Relaxed structures from a DFT study of an interstitial N2 molecule in amorphous InGaZnO4 (cooled at 270 K/ps)

They can include metastable forms and reference structures, such as a clean host or a free molecule. Learned potentials proposed many of the starting structures, and made any amorphous part.

A periodic cell (Ga24In24N2O96Zn24), relaxed in r2SCAN:
170
Lattice="12.9558 0 0 0 12.9558 0 0 0 12.9558" pbc="T T T"
O 4.527 4.395 0.144
Ga 10.165 5.044 0.35
Zn 4.499 11.894 0.39
O 9.374 6.693 0.464
O 10.539 1.224 0.627
Zn 4.408 2.156 0.666
Zn 7.536 3.433 0.714
Ga 1.799 10.684 0.817
Ga 5.261 5.99 0.924
O 5.948 10.592 0.968
O 11.742 4.479 1.133
O 7.845 12.813 1.068
O 9.35 3.668 1.246
O 9.895 9.872 1.191
O 0.052 10.97 1.235
Zn 12.19 12.875 1.203
O 2.52 1.408 1.25
O 3.72 6.974 1.33
In 0.441 5.731 1.409
O 1.761 4.128 1.508
O 12.253 7.635 1.501
O 4.893 0.314 1.668
Zn 9.924 7.937 1.669
O 6.161 2.594 1.81
Ga 10.951 2.737 1.769
O 12.586 1.722 1.969
O 3.102 10.281 2.022
Zn 9.033 11.501 1.968
Ga 1.275 2.477 2.125
Ga 6.583 0.779 2.182
O 6.183 5.41 2.405
In 11.579 10.143 2.538
Zn 3.728 8.378 2.618
O 10.812 12.09 2.598
Ga 6.069 10.301 2.827
Zn 3.33 0.601 2.938
O 5.661 8.549 2.944
Ga 5.767 3.789 3.242
O 1.104 6.3 3.334
O 7.799 10.776 3.285
O 10.468 8.233 3.432
O 10.47 2.453 3.55
N 10.867 5.492 3.507
N 9.861 5.073 3.626
O 4.011 3.956 3.685
Zn 6.208 6.887 3.734
Zn 10.784 0.605 3.757
Zn 2.822 5.521 3.824
In 12.547 7.575 3.827
Ga 3.119 10.784 3.846
O 7.218 0.615 3.882
O 1.629 2.141 3.918
O 4.929 11.333 3.889
O 12.919 9.625 3.984
O 2.136 12.296 4
O 4.415 1.463 4.336
O 3.011 9.04 4.391
O 7.139 3.458 4.456
O 4.451 6.559 4.7
O 7.738 6.661 4.828
Ga 3.119 2.761 4.92
Ga 8.33 11.307 4.939
Ga 8.013 1.864 5.048
Zn 11.242 2.992 5.241
In 9.392 7.828 5.244
O 9.409 12.847 5.163
In 5.475 12.904 5.265
In 1.12 0.558 5.382
O 11.971 0.923 5.466
O 9.385 9.922 5.545
O 2.391 4.497 5.59
Ga 4.027 8.148 5.63
In 8.189 4.778 5.705
O 11.597 7.723 5.792
Zn 12.406 9.646 5.811
O 9.358 2.833 6.018
O 12.163 4.355 6.205
O 7.01 11.575 6.198
O 2.489 1.726 6.4
Zn 4.008 5.488 6.374
O 5.335 9.223 6.359
Ga 10.78 12.82 6.433
O 6.84 1.365 6.471
O 9.765 5.963 6.473
Ga 0.988 4.558 6.802
O 11.451 11.162 6.807
O 4.202 12.291 6.812
Ga 11.579 6.167 6.941
O 3.164 7.17 6.918
O 0.928 9.54 7.017
O 0.412 6.249 7.409
O 8.424 8.229 7.417
O 7.366 4.503 7.543
Ga 6.592 8.477 7.514
O 0.931 12.619 7.472
In 9.792 9.897 7.596
O 4.807 4.354 7.651
In 7.687 12.736 7.745
O 9.756 0.552 7.861
Zn 10.266 2.522 7.9
In 4.663 10.659 7.943
In 6.201 2.665 7.991
In 1.596 7.893 7.985
In 2.968 0.543 8.092
O 5.66 7.044 8.134
O 1.714 3.743 8.251
Zn 8.879 6.4 8.256
In 0.029 10.745 8.404
O 12.109 2.174 8.593
O 11.399 9.272 8.705
Ga 0.025 0.616 8.807
Ga 6.266 5.392 8.835
O 10.789 6.559 8.846
O 4.332 1.971 8.914
O 3.334 9.324 8.857
O 6.325 9.725 8.883
O 8.774 11.171 8.933
O 9.699 3.845 9.113
O 6.958 0.9 9.266
In 3.525 3.977 9.252
O 3.927 12.047 9.546
O 11.879 12.267 9.572
In 4.234 7.586 9.674
O 1.568 1.044 9.783
O 7.724 6.186 9.752
O 2.108 7.095 9.829
O 6.458 3.604 9.887
Ga 10.863 5.025 9.922
In 9.871 12.715 9.924
In 0.674 3.088 9.951
O 4.762 5.595 10.138
Ga 11.031 8.145 10.087
Zn 7.825 9.715 10.053
O 12.619 4.846 10.184
O 1.005 10.579 10.202
In 5.182 0.693 10.454
O 9.272 8.353 10.731
In 2.979 10.454 10.712
In 8.409 3.381 10.752
O 2.233 4.38 10.848
Ga 0.935 6.053 10.785
O 10.048 1.544 10.974
O 12.36 7.3 11.049
Zn 12.59 11.345 11.327
Zn 5.59 4.409 11.488
O 9.915 4.919 11.487
O 4.198 8.791 11.516
O 11.428 9.815 11.598
In 8.068 6.671 11.739
O 3.897 1.683 11.811
O 8.988 12.08 11.817
O 5.732 12.224 11.817
Zn 11.763 1.617 11.963
O 0.466 2.522 11.954
O 7.535 9.845 11.971
In 1.899 0.909 12.085
O 7.659 2.02 12.215
O 7.356 4.71 12.237
Zn 9.582 9.872 12.201
O 12.89 12.918 12.307
O 2.723 11.779 12.518
Ga 9.025 0.885 12.594
O 1.47 6.308 12.588
In 12.715 8.545 12.644
Ga 7.212 11.578 12.6
Zn 2.588 4.411 12.727
Zn 2.928 7.719 12.685
Zn 5.829 8.998 12.727
O 1.69 9.21 12.666
O 6.253 7.145 12.795

A periodic cell (Ga24In24N2O96Zn24), relaxed in HSE06:
170
Lattice="12.9558 0 0 0 12.9558 0 0 0 12.9558" pbc="T T T"
O 4.519 4.428 0.143
Ga 10.159 5.043 0.348
Zn 4.519 11.915 0.382
O 9.375 6.693 0.452
O 10.56 1.238 0.611
Zn 4.413 2.133 0.665
Zn 7.555 3.426 0.702
Ga 1.813 10.691 0.822
Ga 5.255 6.018 0.918
O 5.956 10.603 0.965
O 11.738 4.491 1.125
O 7.851 12.829 1.061
O 2.533 1.412 1.247
O 9.908 9.873 1.207
Zn 12.227 12.9 1.215
O 9.359 3.673 1.253
O 3.727 7.011 1.32
O 0.104 11.038 1.304
In 0.429 5.726 1.405
O 1.756 4.138 1.502
O 12.24 7.634 1.487
O 4.909 0.323 1.679
Zn 9.924 7.94 1.664
O 6.169 2.608 1.807
Ga 10.962 2.74 1.759
O 12.606 1.752 1.938
O 3.109 10.291 2.033
Zn 9.038 11.518 1.974
Ga 1.294 2.484 2.115
Ga 6.599 0.794 2.183
O 6.159 5.436 2.405
In 11.601 10.168 2.507
Zn 3.745 8.401 2.626
O 10.818 12.097 2.584
Ga 6.076 10.317 2.822
Zn 3.332 0.604 2.95
O 5.673 8.569 2.961
Ga 5.751 3.814 3.225
O 1.065 6.295 3.327
O 7.798 10.8 3.29
O 10.447 8.181 3.439
O 10.496 2.443 3.534
N 10.827 5.451 3.517
N 9.812 5.065 3.602
O 4.002 3.952 3.696
Zn 6.202 6.898 3.748
Zn 10.747 0.592 3.771
Zn 2.789 5.509 3.827
In 12.506 7.565 3.804
O 7.231 0.658 3.885
O 1.64 2.124 3.905
Ga 3.134 10.792 3.852
O 4.939 11.344 3.892
O 12.872 9.6 3.975
O 2.146 12.294 4.023
O 4.414 1.455 4.357
O 3.022 9.057 4.409
O 7.097 3.513 4.47
O 4.427 6.567 4.698
Ga 3.113 2.748 4.917
O 7.718 6.667 4.865
Ga 8.337 11.277 4.953
Ga 7.949 1.928 5.052
Zn 11.22 2.981 5.236
In 9.391 7.805 5.242
O 9.446 12.774 5.16
In 5.481 12.904 5.271
In 1.116 0.55 5.379
O 11.978 0.899 5.473
O 2.372 4.484 5.588
Ga 4.028 8.151 5.638
O 9.354 9.876 5.573
In 8.162 4.796 5.738
O 11.594 7.693 5.782
Zn 12.401 9.613 5.812
O 9.329 2.838 5.999
O 12.147 4.338 6.214
O 7.023 11.607 6.197
O 2.47 1.718 6.395
Zn 3.986 5.478 6.36
O 5.335 9.214 6.376
Ga 10.795 12.785 6.429
O 6.82 1.386 6.476
O 9.751 5.964 6.478
Ga 0.972 4.541 6.801
O 11.45 11.128 6.815
O 4.219 12.295 6.822
Ga 11.571 6.148 6.928
O 3.186 7.171 6.94
O 0.908 9.502 7.035
O 0.403 6.233 7.397
O 8.418 8.231 7.464
Ga 6.592 8.498 7.54
O 0.939 12.597 7.464
O 7.343 4.494 7.559
In 9.789 9.883 7.606
O 4.796 4.367 7.656
In 7.702 12.761 7.735
O 9.769 0.538 7.849
Zn 10.278 2.494 7.928
In 4.662 10.663 7.942
In 6.175 2.668 8.002
In 1.589 7.859 7.968
In 2.971 0.544 8.077
O 5.687 7.076 8.207
O 1.712 3.749 8.251
Zn 8.876 6.421 8.278
In 0.03 10.722 8.406
O 12.133 2.151 8.589
O 11.382 9.27 8.725
Ga 0.047 0.596 8.799
Ga 6.257 5.395 8.849
O 10.787 6.535 8.848
O 4.31 1.98 8.912
O 3.35 9.328 8.857
O 6.341 9.784 8.864
O 8.791 11.186 8.918
O 9.704 3.819 9.131
O 6.911 0.895 9.232
In 3.517 3.983 9.244
O 3.925 12.048 9.539
O 11.903 12.245 9.56
In 4.206 7.585 9.676
O 1.583 1.038 9.762
O 7.745 6.121 9.783
O 2.088 7.1 9.818
In 0.682 3.077 9.938
O 6.429 3.604 9.893
Ga 10.866 5.007 9.929
In 9.907 12.685 9.912
O 4.739 5.599 10.132
Ga 11.013 8.116 10.078
Zn 7.823 9.761 10.056
O 12.62 4.824 10.182
O 1.023 10.566 10.188
In 5.165 0.68 10.433
In 8.377 3.447 10.739
O 9.27 8.355 10.738
In 2.987 10.464 10.693
O 2.23 4.39 10.836
Ga 0.933 6.036 10.775
O 10.106 1.488 10.949
O 12.345 7.281 11.032
Zn 12.62 11.327 11.327
Zn 5.58 4.441 11.492
O 9.919 4.907 11.489
O 4.178 8.8 11.507
O 11.45 9.814 11.641
O 3.903 1.66 11.809
In 8.062 6.68 11.75
O 8.997 12.082 11.81
O 5.751 12.253 11.815
O 0.499 2.5 11.923
Zn 11.799 1.587 11.956
O 7.541 9.871 11.969
In 1.915 0.901 12.076
O 7.725 2.05 12.185
O 7.346 4.726 12.247
Zn 9.596 9.877 12.21
O 12.932 12.901 12.306
Ga 9.071 0.897 12.548
O 2.743 11.762 12.51
O 1.444 6.317 12.583
In 12.714 8.495 12.625
Ga 7.224 11.603 12.599
Zn 2.588 4.426 12.721
Zn 2.907 7.739 12.689
Zn 5.829 9.018 12.705
O 1.654 9.211 12.699
O 6.256 7.163 12.786
